Crystal record: Cu3VO3Te (R3m)

This crystal was derived from Cu3VS3Te (R3m; itself a constructed crystal) by replacing S by O.

Method
Structure relaxed by HSE06 in our DFT code. Relaxed separately: r2SCAN (our DFT code), LDA+U (our DFT code; an effective U of 5 eV on Cu d and 3.1 eV on V d (orthogonalised atomic orbitals)) and the machine-learned potential PET-OMAD-S.

Computing times, on virtual CPUs of a shared AMD EPYC server
Method | k-points | One run
HSE06 (our DFT code) | 5×5×5 | 1.8 min on 2 CPUs
r2SCAN (our DFT code) | 5×5×5 | 35 s on 1 CPU
LDA+U (our DFT code) | 5×5×5 | 16 s on 1 CPU
MS2 (VASP) | 5×5×5 | not given
MS-B86bl (VASP) | 5×5×5 | not given
TPSSh (VASP) | 3×3×3 | not given
PET-OMAD-S | n/a | under 1 s on 1 CPU
One run is the wall time to compute the 8-atom cell from scratch, at fixed geometry with those k-points, plus any analysis of its bands, orbitals and charges, which differs between methods. Semilocal runs correct the energies, forces and stresses of TPSSh (VASP) for a coarse k-mesh, and a single run's time leaves them out.

A machine-learned potential finds that this structure, once disturbed, distorts and gains at least 86 meV per atom. Spin-orbit coupling is left out of the properties listed below, though the crystal holds Te.

Structure
The crystal is trigonal (R3m). Its primitive cell in fractional coordinates:
a, b, c = 5.284, 5.284, 5.284 Å; α, β, γ = 97.19°, 97.19°, 97.19°
O 0.9644 0.3169 0.9644
O 0.9644 0.9644 0.3169
O 0.3169 0.9644 0.9644
V 0.1545 0.1545 0.1545
Cu 0.1695 0.6479 0.1695
Cu 0.1695 0.1695 0.6479
Cu 0.6479 0.1695 0.1695
Te 0.4877 0.4877 0.4877

Properties
Band gap (eV): HSE06 gives 2.64, r2SCAN gives 1.51, LDA+U gives 1.81
Formation energy (eV/atom): HSE06 gives −0.983, r2SCAN gives −0.976
Volume per atom (Å³): HSE06 gives 17.96, r2SCAN gives 16.76, LDA+U gives 16.12, PET-OMAD-S gives 16.02
Mean static permittivity: LDA+U gives 7.3
Bulk modulus (GPa): LDA+U gives 40, PET-OMAD-S gives 51
Harmonic-mean electron mass (m_e): r2SCAN gives 2.732, LDA+U gives 2.591

In HSE06 the gap is indirect.

Stability
At 0 K, HSE06 finds it unstable, with imaginary vibration at the zone centre (down to 96i cm⁻¹).